Relaxed point defects in MnAlSi (I4mm)

Each is one defect in a periodic cell, named by the atoms that it adds and removes. Nearby atoms may have rearranged, and its site needn't be the most stable one. Unless it was free, the lattice is the bulk crystal's, which may come from another functional.

Cr in place of one Mn atom (Al20CrMn19Si20, charge +1, atomic moments summing to 2.1 μB), loosely relaxed in r2SCAN:
60
Lattice="-8.9953 -2.9984 0 -2.9984 8.9953 0 -5.9969 2.9984 -7.9248" pbc="T T T"
Si -13.495 1.545 -6.773
Si -10.5 1.499 -6.79
Si -13.491 4.506 -6.794
Si -10.494 4.509 -6.793
Si -7.498 4.542 -6.774
Si -16.498 7.451 -6.773
Si -13.504 7.486 -6.793
Si -10.506 7.488 -6.793
Si -7.502 7.496 -6.791
Si -10.502 10.451 -6.774
Al -11.995 0 -5.327
Al -11.988 3.01 -5.325
Al -8.992 3.003 -5.327
Al -5.996 3.001 -5.325
Al -14.988 5.992 -5.322
Al -11.993 5.999 -5.317
Al -8.998 6.005 -5.321
Al -5.994 6.017 -5.321
Al -12 8.989 -5.325
Al -8.997 8.98 -5.322
Mn -10.497 1.498 -3.974
Mn -7.495 1.497 -3.973
Mn -4.501 1.497 -3.968
Mn -13.495 4.496 -3.96
Mn -10.495 4.496 -3.964
Mn -7.499 4.499 -3.968
Mn -4.503 4.499 -3.973
Mn -13.497 7.497 -3.965
Mn -10.499 7.497 -3.96
Mn -7.499 7.496 -3.96
Si -12.001 2.989 -2.851
Si -8.997 2.991 -2.851
Si -3.008 3.005 -2.852
Si -8.999 0.009 -2.849
Si -5.996 0.005 -2.847
Si -6.002 2.999 -2.848
Si -12 5.996 -2.827
Si -9.004 5.996 -2.845
Si -6.007 5.991 -2.848
Si -6 8.996 -2.846
Al -7.488 -1.461 -1.386
Al -10.495 1.501 -1.382
Al -7.49 1.505 -1.378
Al -4.49 1.508 -1.377
Al -1.506 1.539 -1.388
Al -10.489 4.463 -1.388
Al -7.503 4.492 -1.377
Al -4.504 4.494 -1.378
Al -7.495 7.498 -1.378
Al -4.507 7.461 -1.388
Mn -8.995 0.01 -0.006
Mn -5.977 0.003 -0.004
Mn -2.952 0 -0.006
Mn -9 2.994 -0.004
Mn -5.999 2.998 -0.004
Mn -3 3.002 -0.004
Cr -11.996 5.996 -0.023
Mn -9.046 5.996 -0.01
Mn -6.02 5.992 -0.002
Mn -3.005 5.988 -0.007

Cr in place of one Mn atom (Al39CrMn38Si39, charge -1), relaxed in r2SCAN:
117
Lattice="-8.9953 0 -7.9248 0 8.9953 -7.9248 4.4977 -10.4945 -3.9624" pbc="T T T"
Al -4.498 -1.499 -17.23
Al -4.498 1.5 -17.222
Mn -5.996 2.997 -15.85
Mn -2.997 -3 -15.848
Mn -5.999 0.002 -15.847
Mn -2.998 0.003 -15.848
Si -4.498 -4.496 -14.726
Si -4.499 -1.498 -14.73
Si -1.501 -1.499 -14.727
Si -4.499 1.499 -14.726
Si -1.5 1.5 -14.727
Si -7.498 4.497 -14.726
Si -4.499 4.499 -14.724
Si -7.502 7.502 -14.729
Al -2.999 -5.994 -13.257
Al -5.996 -2.996 -13.257
Al -3 -2.996 -13.257
Al -0.002 -2.997 -13.257
Al -5.997 0 -13.254
Al -3 -0.001 -13.258
Al -0.002 0 -13.257
Al -5.998 2.998 -13.256
Al -2.999 2.999 -13.257
Al -6.001 6.002 -13.26
Mn -4.497 -7.472 -11.891
Mn -4.497 -4.491 -11.89
Mn -1.5 -4.496 -11.89
Mn -4.497 -1.498 -11.889
Mn -1.505 -1.499 -11.89
Mn 1.476 -1.499 -11.892
Mn -7.493 1.501 -11.889
Mn -4.496 1.5 -11.89
Mn -1.501 1.5 -11.891
Mn 1.493 1.505 -11.891
Mn -7.495 4.499 -11.89
Mn -4.497 4.497 -11.891
Mn -1.5 4.496 -11.891
Mn -4.498 7.495 -11.89
Si -3.004 -9 -10.767
Si -5.997 -5.996 -10.765
Si -2.999 -5.995 -10.765
Si 0 -5.997 -10.761
Si -5.997 -2.998 -10.763
Si -2.999 -2.997 -10.764
Si -0.001 -2.997 -10.765
Si 3.003 -2.993 -10.768
Si -5.996 0 -10.76
Si -2.998 0 -10.764
Si -0.001 -0.001 -10.766
Si 3.003 -0.005 -10.767
Si -5.997 2.999 -10.763
Si -2.998 2.998 -10.764
Si 0 2.997 -10.763
Si -5.997 5.998 -10.764
Si -2.999 5.997 -10.763
Al -1.504 -7.499 -9.298
Al -4.497 -4.497 -9.294
Al -1.499 -4.497 -9.295
Al 1.503 -4.493 -9.298
Al -7.49 -1.504 -9.29
Al -4.496 -1.498 -9.293
Al -1.499 -1.499 -9.293
Al 1.499 -1.499 -9.296
Al -7.491 1.504 -9.29
Al -4.495 1.498 -9.293
Al -1.497 1.498 -9.293
Al 1.503 1.494 -9.297
Al -4.497 4.498 -9.294
Al -1.498 4.495 -9.293
Al 1.5 4.495 -9.294
Al -1.504 7.491 -9.291
Mn -0.001 -8.994 -7.927
Mn -2.998 -5.995 -7.926
Mn -0.001 -5.996 -7.928
Mn 2.997 -5.995 -7.927
Mn -5.99 -3.005 -7.926
Mn -2.996 -2.999 -7.925
Mn -0.001 -2.998 -7.926
Mn 2.995 -2.999 -7.922
Mn -5.973 0 -7.927
Mn -2.991 0 -7.925
Mn 0.001 -0.002 -7.925
Mn -5.99 3.005 -7.927
Mn -2.997 2.997 -7.926
Mn 0.001 2.991 -7.926
Mn -3.004 5.99 -7.927
Mn 0 5.973 -7.928
Si 1.499 -7.496 -6.801
Si -1.499 -4.497 -6.8
Si 1.498 -4.497 -6.801
Si -4.497 -1.497 -6.8
Si -1.498 -1.497 -6.799
Si 1.497 -1.497 -6.799
Si -4.497 1.499 -6.801
Si -1.497 1.497 -6.798
Si 1.497 1.497 -6.799
Si -1.498 4.497 -6.801
Al 2.994 -8.99 -5.329
Al 0 -5.996 -5.332
Al 2.999 -5.995 -5.332
Al -2.999 -2.997 -5.331
Al 0 -2.997 -5.329
Al -5.997 0.001 -5.334
Al -2.997 0 -5.329
Al 0.001 0 -5.317
Al -2.998 2.999 -5.332
Al 0 2.997 -5.33
Al -0.001 5.998 -5.334
Mn 1.499 -4.497 -3.967
Mn -1.501 -1.502 -3.964
Mn 1.501 -1.501 -3.964
Mn -1.501 1.501 -3.965
Si 0 -3 -2.835
Si -2.999 0.001 -2.835
Si 0 0 -2.805
Si 0 3 -2.836
Cr 0 0 -0.011

Cr in place of one Mn atom (Al39CrMn38Si39, atomic moments summing to 1.2 μB), loosely relaxed in r2SCAN:
117
Lattice="-8.9953 0 -7.9248 0 8.9953 -7.9248 4.4977 -10.4945 -3.9624" pbc="T T T"
Al -4.498 -1.5 -17.222
Al -4.498 1.501 -17.216
Mn -2.996 0.006 -15.85
Mn -6 3.001 -15.852
Mn -2.995 -3.002 -15.848
Mn -6.004 0.006 -15.848
Si -4.498 -4.498 -14.725
Si -4.5 -1.498 -14.732
Si -1.5 -1.499 -14.727
Si -4.499 1.498 -14.724
Si -1.5 1.5 -14.725
Si -7.498 4.497 -14.718
Si -4.498 4.496 -14.721
Si -7.497 7.497 -14.715
Al -2.999 -5.997 -13.257
Al -5.996 -2.997 -13.258
Al -2.999 -2.998 -13.26
Al 0 -2.998 -13.259
Al -5.997 -0.001 -13.254
Al -2.999 -0.002 -13.259
Al 0 -0.001 -13.259
Al -5.997 2.997 -13.256
Al -2.998 2.997 -13.258
Al -5.998 5.998 -13.256
Mn -4.497 -7.485 -11.885
Mn -4.496 -4.495 -11.889
Mn -1.497 -4.498 -11.889
Mn -4.492 -1.503 -11.89
Mn -1.5 -1.502 -11.89
Mn 1.485 -1.502 -11.887
Mn -7.49 1.501 -11.889
Mn -4.493 1.498 -11.89
Mn -1.497 1.496 -11.891
Mn 1.496 1.502 -11.887
Mn -7.493 4.497 -11.888
Mn -4.495 4.495 -11.89
Mn -1.499 4.493 -11.891
Mn -4.496 7.493 -11.889
Si -3.001 -8.997 -10.753
Si -5.998 -5.996 -10.761
Si -2.999 -5.995 -10.761
Si -0.001 -5.998 -10.757
Si -5.997 -2.999 -10.762
Si -2.998 -2.999 -10.761
Si -0.001 -2.998 -10.758
Si 2.997 -2.998 -10.752
Si -5.998 -0.001 -10.76
Si -2.999 -0.001 -10.762
Si -0.002 -0.001 -10.76
Si 2.997 -0.001 -10.752
Si -5.995 2.997 -10.764
Si -2.998 2.997 -10.764
Si 0 2.998 -10.762
Si -5.996 5.996 -10.764
Si -2.999 5.995 -10.764
Al -1.5 -7.498 -9.293
Al -4.497 -4.497 -9.293
Al -1.498 -4.496 -9.292
Al 1.5 -4.496 -9.292
Al -7.489 -1.506 -9.293
Al -4.497 -1.499 -9.294
Al -1.5 -1.499 -9.292
Al 1.496 -1.498 -9.29
Al -7.489 1.504 -9.292
Al -4.496 1.497 -9.295
Al -1.499 1.499 -9.293
Al 1.498 1.498 -9.293
Al -4.497 4.496 -9.296
Al -1.497 4.498 -9.295
Al 1.498 4.498 -9.294
Al -1.504 7.489 -9.292
Mn -0.001 -8.993 -7.926
Mn -2.999 -5.994 -7.928
Mn -0.002 -5.996 -7.927
Mn 2.996 -5.996 -7.924
Mn -5.991 -3.004 -7.924
Mn -3 -2.997 -7.925
Mn -0.004 -2.998 -7.924
Mn 2.992 -3.001 -7.922
Mn -5.982 0.001 -7.925
Mn -2.997 0.002 -7.926
Mn -0.005 0.002 -7.925
Mn -5.99 3.002 -7.924
Mn -2.998 2.999 -7.926
Mn -0.003 2.997 -7.925
Mn -3.005 5.989 -7.925
Mn -0.001 5.983 -7.925
Si 1.498 -7.496 -6.8
Si -1.5 -4.497 -6.797
Si 1.497 -4.497 -6.798
Si -4.497 -1.498 -6.794
Si -1.498 -1.497 -6.794
Si 1.496 -1.497 -6.797
Si -4.496 1.498 -6.793
Si -1.498 1.497 -6.792
Si 1.495 1.498 -6.794
Si -1.499 4.497 -6.792
Al 2.994 -8.99 -5.33
Al 0 -5.997 -5.333
Al 3 -5.997 -5.332
Al -2.997 -2.998 -5.33
Al 0.001 -2.996 -5.328
Al -5.994 -0.001 -5.329
Al -2.996 0 -5.326
Al 0.001 -0.001 -5.314
Al -2.997 2.998 -5.328
Al 0.001 2.997 -5.326
Al 0 5.996 -5.328
Mn 1.501 -4.501 -3.966
Mn -1.502 -1.506 -3.963
Mn 1.506 -1.506 -3.964
Mn -1.502 1.503 -3.963
Si 0 -2.999 -2.835
Si -2.997 0 -2.835
Si 0.001 -0.001 -2.803
Si 0.001 2.997 -2.835
Cr 0 -0.001 -0.005

One Al vacancy (Al31Mn32Si32, net moment 3 μB), relaxed in r2SCAN:
95
Lattice="-5.9969 -5.9969 -7.9248 -5.9969 5.9969 -7.9248 5.9969 5.9969 -7.9248" pbc="T T T"
Mn -4.52 4.52 -19.839
Si -5.997 2.986 -18.687
Si -2.975 2.975 -18.679
Si -2.986 5.997 -18.687
Al -7.504 1.495 -17.218
Al -4.49 1.495 -17.218
Al -1.507 1.507 -17.203
Al -4.509 4.509 -17.217
Al -1.495 4.49 -17.218
Al -1.495 7.504 -17.218
Mn -5.997 2.997 -15.856
Mn -2.995 2.995 -15.852
Mn -2.997 5.997 -15.856
Mn -9.002 0 -15.845
Mn -2.992 0 -15.845
Mn 0 2.992 -15.845
Mn 0 9.002 -15.845
Si -1.382 1.382 -14.668
Si -7.507 1.501 -14.738
Si -4.487 1.501 -14.738
Si -4.491 4.491 -14.721
Si -1.501 4.487 -14.738
Si -1.501 7.507 -14.738
Al -8.989 0 -13.267
Al -5.997 0 -13.272
Al -3.004 0 -13.267
Al -5.997 2.992 -13.266
Al -2.972 2.972 -13.28
Al 0 3.004 -13.267
Al -2.992 5.997 -13.266
Al 0 5.997 -13.272
Al 0 8.989 -13.267
Mn -7.506 -1.498 -11.889
Mn -4.488 -1.498 -11.889
Mn -1.477 -1.477 -11.914
Mn -7.506 1.498 -11.889
Mn -4.488 1.498 -11.889
Mn -1.477 1.477 -11.914
Mn 1.477 1.477 -11.914
Mn -4.492 4.492 -11.902
Mn -1.498 4.488 -11.889
Mn 1.498 4.488 -11.889
Mn -1.498 7.506 -11.889
Mn 1.498 7.506 -11.889
Si 0 0 -10.871
Si -5.997 -3.01 -10.769
Si -3.022 -3.022 -10.754
Si -5.997 0 -10.763
Si -3.01 0 -10.762
Si -5.997 3.01 -10.769
Si -3.022 3.022 -10.754
Si 0 3.01 -10.762
Si 3.022 3.022 -10.754
Si -3.01 5.997 -10.769
Si 0 5.997 -10.763
Si 3.01 5.997 -10.769
Al -4.489 -4.489 -9.278
Al -4.501 -1.507 -9.293
Al -1.488 -1.488 -9.292
Al -4.501 1.507 -9.293
Al -1.488 1.488 -9.292
Al 1.488 1.488 -9.292
Al -4.489 4.489 -9.278
Al -1.507 4.501 -9.293
Al 1.507 4.501 -9.293
Al 4.489 4.489 -9.278
Mn -3.002 -3.002 -7.927
Mn -5.997 0 -7.932
Mn -3 0 -7.931
Mn 0 0 -7.906
Mn -3.002 3.002 -7.927
Mn 0 3 -7.931
Mn 3.002 3.002 -7.927
Mn 0 5.997 -7.932
Si -4.496 -1.51 -6.813
Si -1.506 -1.506 -6.796
Si -4.496 1.51 -6.813
Si -1.506 1.506 -6.796
Si 1.506 1.506 -6.796
Si -1.51 4.496 -6.813
Si 1.51 4.496 -6.813
Si -4.615 -4.615 -6.743
Si -4.615 4.615 -6.743
Si 4.615 4.615 -6.743
Al -3.025 -3.025 -5.355
Al -3.025 3.025 -5.355
Al 3.025 3.025 -5.355
Al -3.005 0 -5.341
Al 0 0 -5.334
Al 0 3.005 -5.341
Mn -1.505 -1.505 -3.977
Mn -1.505 1.505 -3.977
Mn 1.505 1.505 -3.977
Si 0 0 -2.813
Mn 0 0 -0.138
